Relaxed structures from a DFT study of MoH2Cp adsorbed on Si-terminated Mo3Si(110)

They can include metastable forms and reference structures, such as a clean host or a free molecule. Learned potentials proposed many of the starting structures, and made any amorphous part.

A slab (C5H7Mo49Si24), relaxed in rev-vdW-DF2 with the first 32 atoms held:
85
Lattice="11.9807 0 0 -3.9936 11.2955 0 0 0 22.5" pbc="T T F"
Si 5.99 0 6
Si 9.984 1.412 6
Si 1.997 2.824 6
Si 5.99 4.236 6
Si -1.997 5.648 6
Si 1.997 7.06 6
Si 5.99 8.472 6
Si -1.997 9.884 6
Mo 0.499 0.706 6.865
Mo 3.494 0.706 6.865
Mo -0.499 3.53 6.865
Mo 8.486 3.53 6.865
Mo 4.493 6.354 6.865
Mo 7.488 6.354 6.865
Mo 0.499 9.178 6.865
Mo 3.494 9.178 6.865
Mo 7.987 0.706 7.729
Mo 5.99 2.118 7.729
Mo 3.994 3.53 7.729
Mo 1.997 4.942 7.729
Mo 0 6.354 7.729
Mo -1.997 7.766 7.729
Mo 7.987 9.178 7.729
Mo 5.99 10.589 7.729
Mo 1.498 2.118 8.594
Mo 10.483 2.118 8.594
Mo 6.489 4.942 8.594
Mo 9.485 4.942 8.594
Mo 2.496 7.766 8.594
Mo 5.491 7.766 8.594
Mo -1.498 10.589 8.594
Mo 1.498 10.589 8.594
Si 0.008 0.017 9.44
Si 3.994 1.412 9.431
Si 7.99 2.841 9.44
Si -0.008 4.218 9.441
Si 3.996 5.65 9.437
Si 7.981 7.041 9.438
Si 0.007 8.48 9.437
Si 3.986 9.876 9.434
Mo 9.429 0.624 10.317
Mo 6.538 0.791 10.312
Mo 5.432 3.469 10.343
Mo 2.546 3.591 10.33
Mo 1.449 6.266 10.31
Mo -1.436 6.433 10.322
Mo -2.559 9.088 10.317
Mo 6.553 9.266 10.318
Mo 1.995 0.699 11.143
Mo 5.995 6.359 11.149
Mo 0.005 2.116 11.178
Mo 9.981 3.531 11.162
Mo 7.982 4.944 11.178
Mo 4.002 7.785 11.154
Mo 1.997 9.179 11.151
Mo -0.002 10.577 11.154
Mo 4.404 1.98 12.138
Mo 7.556 2.194 12.069
Mo 0.435 4.882 12.078
Mo 3.563 5.056 12.14
Mo 8.441 7.704 12.113
Mo -0.452 7.833 12.108
Mo 4.448 10.535 12.108
Mo 7.531 10.649 12.112
Si 6.036 0.054 12.69
Si 9.938 1.344 12.691
Si 2.007 2.858 12.748
Si -1.95 5.718 12.693
Si 1.948 7.016 12.678
Si 6.032 8.533 12.688
Si -2.042 9.822 12.686
Si 5.962 4.159 12.764
H 4.669 2.057 13.993
H 3.859 5.341 13.996
Mo 3.797 3.594 14.36
H 1.754 1.919 15.898
H 1.491 4.619 15.991
C 2.551 2.635 16.08
C 2.412 4.061 16.136
C 3.917 2.324 16.342
H 4.349 1.326 16.354
C 3.699 4.614 16.435
H 3.927 5.67 16.549
C 4.63 3.541 16.559
H 5.69 3.631 16.776

A slab (C5H7Mo49Si24), relaxed in rev-vdW-DF2 with the first 32 atoms held:
85
Lattice="11.9807 0 0 -3.9936 11.2955 0 0 0 22.5" pbc="T T F"
Si 5.99 0 6
Si 9.984 1.412 6
Si 1.997 2.824 6
Si 5.99 4.236 6
Si -1.997 5.648 6
Si 1.997 7.06 6
Si 5.99 8.472 6
Si -1.997 9.884 6
Mo 0.499 0.706 6.865
Mo 3.494 0.706 6.865
Mo -0.499 3.53 6.865
Mo 8.486 3.53 6.865
Mo 4.493 6.354 6.865
Mo 7.488 6.354 6.865
Mo 0.499 9.178 6.865
Mo 3.494 9.178 6.865
Mo 7.987 0.706 7.729
Mo 5.99 2.118 7.729
Mo 3.994 3.53 7.729
Mo 1.997 4.942 7.729
Mo 0 6.354 7.729
Mo -1.997 7.766 7.729
Mo 7.987 9.178 7.729
Mo 5.99 10.589 7.729
Mo 1.498 2.118 8.594
Mo 10.483 2.118 8.594
Mo 6.489 4.942 8.594
Mo 9.485 4.942 8.594
Mo 2.496 7.766 8.594
Mo 5.491 7.766 8.594
Mo -1.498 10.589 8.594
Mo 1.498 10.589 8.594
Si 0.009 0.014 9.441
Si 3.984 1.404 9.439
Si 7.997 2.849 9.45
Si -0.009 4.222 9.442
Si 3.988 5.649 9.43
Si 7.983 7.038 9.447
Si 0.009 8.482 9.435
Si 3.987 9.876 9.425
Mo 9.434 0.618 10.312
Mo 6.554 0.78 10.303
Mo 5.426 3.454 10.328
Mo 2.555 3.621 10.324
Mo 1.446 6.258 10.328
Mo -1.448 6.444 10.32
Mo -2.55 9.095 10.309
Mo 6.557 9.243 10.331
Mo 5.956 6.359 11.083
Mo 3.972 7.78 11.108
Mo 1.988 0.706 11.173
Mo 0.006 2.125 11.166
Mo 9.976 3.528 11.174
Mo 7.972 4.954 11.213
Mo 1.984 9.183 11.158
Mo -0.009 10.589 11.159
Mo 4.439 2.024 12.077
Mo 7.543 2.134 12.088
Mo 0.47 4.876 12.117
Mo 8.436 7.667 12.132
Mo -0.456 7.838 12.107
Mo 4.461 10.498 12.088
Mo 7.531 10.651 12.092
Mo 3.594 5.113 12.155
Si 6.044 0.053 12.679
Si 9.947 1.335 12.69
Si 2.076 2.919 12.698
Si 5.961 4.072 12.722
Si -1.924 5.712 12.686
Si 1.949 7.02 12.696
Si 6.035 8.508 12.735
Si -2.057 9.807 12.695
H 4.562 5.891 13.872
Mo 6.343 6.192 13.89
H 5.346 7.633 14.063
H 8.689 4.601 14.977
C 7.868 5.215 15.341
H 8.768 7.276 15.437
C 7.91 6.624 15.579
H 6.237 3.701 15.673
C 6.564 4.737 15.69
C 5.794 5.858 16.119
C 6.628 7.017 16.055
H 6.33 8.029 16.319
H 4.76 5.835 16.449

A slab (C5H7Mo49Si24), relaxed in rev-vdW-DF2 with the first 32 atoms held:
85
Lattice="11.9807 0 0 -3.9936 11.2955 0 0 0 22.5" pbc="T T F"
Si 5.99 0 6
Si 9.984 1.412 6
Si 1.997 2.824 6
Si 5.99 4.236 6
Si -1.997 5.648 6
Si 1.997 7.06 6
Si 5.99 8.472 6
Si -1.997 9.884 6
Mo 0.499 0.706 6.865
Mo 3.494 0.706 6.865
Mo -0.499 3.53 6.865
Mo 8.486 3.53 6.865
Mo 4.493 6.354 6.865
Mo 7.488 6.354 6.865
Mo 0.499 9.178 6.865
Mo 3.494 9.178 6.865
Mo 7.987 0.706 7.729
Mo 5.99 2.118 7.729
Mo 3.994 3.53 7.729
Mo 1.997 4.942 7.729
Mo 0 6.354 7.729
Mo -1.997 7.766 7.729
Mo 7.987 9.178 7.729
Mo 5.99 10.589 7.729
Mo 1.498 2.118 8.594
Mo 10.483 2.118 8.594
Mo 6.489 4.942 8.594
Mo 9.485 4.942 8.594
Mo 2.496 7.766 8.594
Mo 5.491 7.766 8.594
Mo -1.498 10.589 8.594
Mo 1.498 10.589 8.594
Si 0.01 0.013 9.443
Si 3.985 1.406 9.445
Si 8 2.826 9.442
Si -0.016 4.222 9.445
Si 4.001 5.658 9.429
Si 7.984 7.061 9.428
Si 0.004 8.483 9.441
Si 3.987 9.87 9.437
Mo 9.417 0.637 10.317
Mo 6.537 0.768 10.298
Mo 5.457 3.457 10.35
Mo 2.556 3.61 10.311
Mo 1.447 6.269 10.307
Mo -1.448 6.441 10.332
Mo -2.564 9.088 10.322
Mo 6.562 9.258 10.326
Mo 7.982 4.955 11.07
Mo 5.978 6.367 11.113
Mo 1.994 0.694 11.164
Mo 0.004 2.127 11.172
Mo 9.991 3.552 11.211
Mo 3.984 7.771 11.157
Mo 1.993 9.187 11.163
Mo -0.001 10.593 11.175
Mo 4.449 2.058 12.082
Mo 7.595 2.259 12.084
Mo 0.501 4.883 12.095
Mo 3.559 5.005 12.092
Mo -0.432 7.847 12.084
Mo 4.438 10.528 12.099
Mo 7.543 10.637 12.117
Mo 8.346 7.611 12.151
Si 6.055 0.108 12.693
Si 9.956 1.316 12.684
Si 2.057 2.884 12.689
Si -1.866 5.735 12.734
Si 1.962 6.998 12.684
Si 6.005 8.537 12.694
Si -2.062 9.777 12.697
Si 5.948 4.248 12.778
H 7.567 6.299 13.624
H 7.894 2.84 13.819
Mo 8.248 4.666 13.894
H 10.441 3.544 15.65
C 9.509 4.096 15.747
C 9.368 5.519 15.737
H -1.806 6.244 15.668
C 8.21 3.532 15.933
C 7.979 5.82 15.892
H 7.545 6.815 15.931
H 7.983 2.471 16.003
C 7.261 4.594 16.014
H 6.19 4.491 16.162

A slab (C5H7Mo49Si24), relaxed in rev-vdW-DF2 with the first 32 atoms held:
85
Lattice="11.9807 0 0 -3.9936 11.2955 0 0 0 22.5" pbc="T T F"
Si 5.99 0 6
Si 9.984 1.412 6
Si 1.997 2.824 6
Si 5.99 4.236 6
Si -1.997 5.648 6
Si 1.997 7.06 6
Si 5.99 8.472 6
Si -1.997 9.884 6
Mo 0.499 0.706 6.865
Mo 3.494 0.706 6.865
Mo -0.499 3.53 6.865
Mo 8.486 3.53 6.865
Mo 4.493 6.354 6.865
Mo 7.488 6.354 6.865
Mo 0.499 9.178 6.865
Mo 3.494 9.178 6.865
Mo 7.987 0.706 7.729
Mo 5.99 2.118 7.729
Mo 3.994 3.53 7.729
Mo 1.997 4.942 7.729
Mo 0 6.354 7.729
Mo -1.997 7.766 7.729
Mo 7.987 9.178 7.729
Mo 5.99 10.589 7.729
Mo 1.498 2.118 8.594
Mo 10.483 2.118 8.594
Mo 6.489 4.942 8.594
Mo 9.485 4.942 8.594
Mo 2.496 7.766 8.594
Mo 5.491 7.766 8.594
Mo -1.498 10.589 8.594
Mo 1.498 10.589 8.594
Si 0.007 0.013 9.435
Si 3.989 1.4 9.439
Si 7.99 2.819 9.43
Si -0.005 4.227 9.425
Si 4.014 5.666 9.45
Si 7.968 7.048 9.447
Si 0.01 8.485 9.44
Si 3.984 9.87 9.442
Mo 9.412 0.625 10.328
Mo 6.556 0.791 10.324
Mo 5.441 3.443 10.328
Mo 2.544 3.615 10.303
Mo 1.432 6.276 10.312
Mo -1.459 6.439 10.331
Mo -2.556 9.099 10.309
Mo 6.558 9.255 10.32
Mo 10.004 3.514 11.108
Mo 8.003 4.911 11.084
Mo 2 0.697 11.159
Mo 0.009 2.107 11.158
Mo 6.007 6.344 11.214
Mo 3.995 7.757 11.174
Mo 2.002 9.186 11.166
Mo 0.004 10.581 11.172
Mo 4.422 2.035 12.077
Mo 0.424 4.881 12.088
Mo 3.492 4.999 12.088
Mo 8.411 7.685 12.132
Mo -0.455 7.827 12.092
Mo 4.441 10.54 12.116
Mo 7.542 10.654 12.108
Mo 7.617 2.269 12.155
Si 6.054 0.106 12.698
Si 9.962 1.353 12.695
Si 2.029 2.892 12.679
Si 5.845 4.154 12.723
Si -1.976 5.702 12.735
Si 1.937 6.999 12.69
Si 6.029 8.562 12.686
Si -2.048 9.802 12.695
H 8.021 3.432 13.871
Mo 7.72 5.213 13.891
H 9.409 4.75 14.061
H 5.529 7.001 14.993
C 6.345 6.376 15.349
H 8.073 7.812 15.482
H 5.339 4.386 15.645
C 7.684 6.804 15.604
C 6.244 4.986 15.676
C 7.531 4.551 16.109
C 8.414 5.673 16.071
H 9.465 5.664 16.349
H 7.793 3.545 16.423

A slab (C5H7Mo49Si24), relaxed in rev-vdW-DF2 with the first 32 atoms held:
85
Lattice="11.9807 0 0 -3.9936 11.2955 0 0 0 22.5" pbc="T T F"
Si 5.99 0 6
Si 9.984 1.412 6
Si 1.997 2.824 6
Si 5.99 4.236 6
Si -1.997 5.648 6
Si 1.997 7.06 6
Si 5.99 8.472 6
Si -1.997 9.884 6
Mo 0.499 0.706 6.865
Mo 3.494 0.706 6.865
Mo -0.499 3.53 6.865
Mo 8.486 3.53 6.865
Mo 4.493 6.354 6.865
Mo 7.488 6.354 6.865
Mo 0.499 9.178 6.865
Mo 3.494 9.178 6.865
Mo 7.987 0.706 7.729
Mo 5.99 2.118 7.729
Mo 3.994 3.53 7.729
Mo 1.997 4.942 7.729
Mo 0 6.354 7.729
Mo -1.997 7.766 7.729
Mo 7.987 9.178 7.729
Mo 5.99 10.589 7.729
Mo 1.498 2.118 8.594
Mo 10.483 2.118 8.594
Mo 6.489 4.942 8.594
Mo 9.485 4.942 8.594
Mo 2.496 7.766 8.594
Mo 5.491 7.766 8.594
Mo -1.498 10.589 8.594
Mo 1.498 10.589 8.594
Si 11.979 0.003 9.428
Si 3.997 1.399 9.442
Si 7.997 2.834 9.437
Si -0.007 4.226 9.429
Si 3.996 5.658 9.445
Si 7.978 7.052 9.442
Si 0.008 8.492 9.445
Si 3.985 9.87 9.443
Mo 9.433 0.611 10.325
Mo 6.532 0.793 10.317
Mo 5.448 3.465 10.298
Mo 2.554 3.586 10.349
Mo 1.442 6.271 10.311
Mo -1.434 6.43 10.307
Mo -2.562 9.102 10.333
Mo 6.551 9.272 10.322
Mo 1.983 0.707 11.07
Mo -0.016 2.125 11.113
Mo 9.976 3.537 11.157
Mo 7.978 4.943 11.163
Mo 5.987 6.354 11.175
Mo 4.004 7.772 11.164
Mo 1.989 9.171 11.172
Mo -0.019 10.575 11.211
Mo 4.395 1.969 12.085
Mo 7.528 2.191 12.099
Mo 0.461 4.86 12.092
Mo 3.537 5.003 12.083
Mo 8.432 7.676 12.085
Mo -0.444 7.784 12.096
Mo 4.467 10.522 12.117
Mo 7.586 10.773 12.151
Si 6.072 0.059 12.684
Si 9.927 1.376 12.694
Si 5.91 4.139 12.694
Si -1.95 5.701 12.684
Si 1.96 6.982 12.689
Si 6.069 8.569 12.697
Si -2.036 9.733 12.736
Si 1.973 2.861 12.778
H 0.578 0.658 13.616
H 3.956 1.484 13.819
Mo 2.341 0.555 13.895
H -2.548 9.533 15.675
H 0.097 10.132 15.671
C -2.116 10.528 15.743
C -0.721 10.843 15.76
C 1.152 0.456 15.887
H 0.071 0.553 15.921
C 3.397 0.959 15.937
C 2.088 1.524 16.009
H 4.331 1.51 16.01
H 1.847 2.574 16.148
